Relaxed crystal structures

BaCaPtAs2 (P63mc), relaxed in r2SCAN:
{"group": "P6_3mc", "cell": {"a": 4.511, "c": 14.701}, "sites": [["Ba", "2b", "1/3", "2/3", 0], ["Ca", "2b", "1/3", "2/3", 0.2784], ["Pt", "2a", 0, 0, 0.1787], ["As", "2a", 0, 0, 0.3613], ["As", "2b", "1/3", "2/3", 0.6515]]}

BaCaPtAs2 (Cmcm), relaxed in r2SCAN:
{"group": "Cmcm", "cell": {"a": 4.56, "b": 25.206, "c": 4.436}, "sites": [["Ba", "4c", 0, 0.4256, 0.25], ["Ca", "4c", 0, 0.7027, 0.25], ["Pt", "4c", 0, 0.1263, 0.25], ["As", "4c", 0, 0.8219, 0.25], ["As", "4c", 0, 0.0278, 0.25]]}

BaCaPtAs2 (C2/m), no spin, relaxed in r2SCAN:
{"group": "C2/m", "cell": {"a": 11.678, "b": 4.435, "c": 12.132, "beta": 124.58}, "sites": [["Ba", "4i", 0.0608, 0, 0.3503], ["Ca", "4i", 0.1868, 0, 0.1008], ["Pt", "4i", 0.2474, 0, 0.6994], ["As", "4i", 0.3679, 0, 0.4027], ["As", "4i", 0.4963, 0, 0.1037]]}

BaCaPtAs2 (Cmc21), relaxed in r2SCAN:
{"group": "Cmc2_1", "cell": {"a": 3.99, "b": 10.957, "c": 11.732}, "sites": [["Ba", "4a", 0, 0.6673, 0.17], ["Ca", "4a", 0, 0.9354, 0.3874], ["Pt", "4a", 0, 0.3681, -0.0005], ["As", "4a", 0, 0.9506, 0.1125], ["As", "4a", 0, 0.7787, 0.8935]]}

BaCaPtAs2 (P21), relaxed in r2SCAN:
{"group": "P2_1", "cell": {"a": 7.919, "b": 12.096, "c": 5.805, "beta": 109.1}, "sites": [["Ba", "2a", 0.3266, 0.17, 0.3503], ["Ca", "2a", 0.8198, 0.1419, 0.3381], ["Ca", "2a", 0.4723, 0.3897, 0.8675], ["Ba", "2a", 0.9594, 0.3752, 0.8602], ["Pt", "2a", 0.1793, 0.0063, 0.739], ["Pt", "2a", 0.6776, 0.0003, 0.7445], ["As", "2a", 0.4788, 0.1137, 0.9223], ["As", "2a", 0.9563, 0.1163, 0.8861], ["As", "2a", 0.3929, 0.8914, 0.5835], ["As", "2a", 0.8774, 0.9051, 0.5482]]}

BaCaPtAs2 (Pmmn), relaxed in r2SCAN:
{"group": "Pmmn", "origin": 2, "cell": {"a": 3.891, "b": 7.124, "c": 9.021}, "sites": [["Ba", "2a", 0.25, 0.25, 0.0541], ["Ca", "2a", 0.25, 0.25, 0.4587], ["Pt", "2b", 0.25, 0.75, 0.2672], ["As", "4e", 0.25, 0.0184, 0.7335]]}

BaCaPtAs2 (C2/m), relaxed in r2SCAN:
{"group": "C2/m", "cell": {"a": 11.064, "b": 3.983, "c": 12.798, "beta": 114.38}, "sites": [["Ba", "4i", 0.3739, 0, 0.155], ["Ca", "4i", 0.7446, 0, 0.3731], ["Pt", "2a", 0, 0, 0], ["Pt", "2d", 0, 0.5, 0.5], ["As", "4i", 0.6362, 0, 0.1107], ["As", "4i", 0.0385, 0, 0.3912]]}

BaCaPtAs2 (C2/m), relaxed in r2SCAN:
{"group": "C2/m", "cell": {"a": 11.466, "b": 4.229, "c": 12.927, "beta": 124.15}, "sites": [["Ca", "4i", 0.0555, 0, 0.3624], ["Ba", "4i", 0.1826, 0, 0.1043], ["Pt", "4i", 0.2459, 0, 0.664], ["As", "4i", 0.3711, 0, 0.4233], ["As", "4i", 0.4975, 0, 0.1663]]}

BaCaAuAs2 (Cmc21), no spin, relaxed in r2SCAN:
{"group": "Cmc2_1", "cell": {"a": 4.114, "b": 11.067, "c": 11.851}, "sites": [["Ba", "4a", 0, 0.6735, 0.17], ["Ca", "4a", 0, 0.94, 0.3829], ["Au", "4a", 0, 0.3688, -0.0015], ["As", "4a", 0, 0.9564, 0.1151], ["As", "4a", 0, 0.7648, 0.8888]]}

BaCaAuAs2 (C2/m), no spin, relaxed in r2SCAN:
{"group": "C2/m", "cell": {"a": 11.444, "b": 4.417, "c": 12.624, "beta": 123.3}, "sites": [["Ca", "4i", 0.0477, 0, 0.3533], ["Ba", "4i", 0.1783, 0, 0.1024], ["Au", "4i", 0.247, 0, 0.664], ["As", "4i", 0.3703, 0, 0.4371], ["As", "4i", 0.4876, 0, 0.1595]]}

BaCaPtAs2 (C2/m), relaxed in r2SCAN:
{"group": "C2/m", "cell": {"a": 11.229, "b": 4.295, "c": 11.354, "beta": 97.09}, "sites": [["Ca", "4i", 0.6224, 0, 0.3681], ["Ba", "4i", 0.8749, 0, 0.1237], ["Pt", "4i", 0.6623, 0, 0.6541], ["As", "4i", 0.9079, 0, 0.4285], ["As", "4i", 0.1688, 0, 0.1816]]}

BaCaPtAs2 (C2/m), relaxed in r2SCAN:
{"group": "C2/m", "cell": {"a": 11.003, "b": 3.972, "c": 12.119, "beta": 102.78}, "sites": [["Ba", "4i", 0.8547, 0, 0.3982], ["Ca", "4i", 0.3941, 0, 0.1177], ["Pt", "4i", 0.1239, 0, 0.2416], ["As", "4i", 0.5599, 0, 0.3485], ["As", "4i", 0.6853, 0, 0.1337]]}

BaCaPtAs2 (Pnma), relaxed in r2SCAN:
{"group": "Pnma", "cell": {"a": 6.159, "b": 3.986, "c": 20.751}, "sites": [["Ba", "4c", 0.0034, 0.25, 0.1902], ["Ca", "4c", 0.2217, 0.25, 0.5366], ["Pt", "4c", 0.0661, 0.25, 0.3839], ["As", "4c", 0.0831, 0.25, 0.6765], ["As", "4c", 0.2264, 0.25, 0.9329]]}
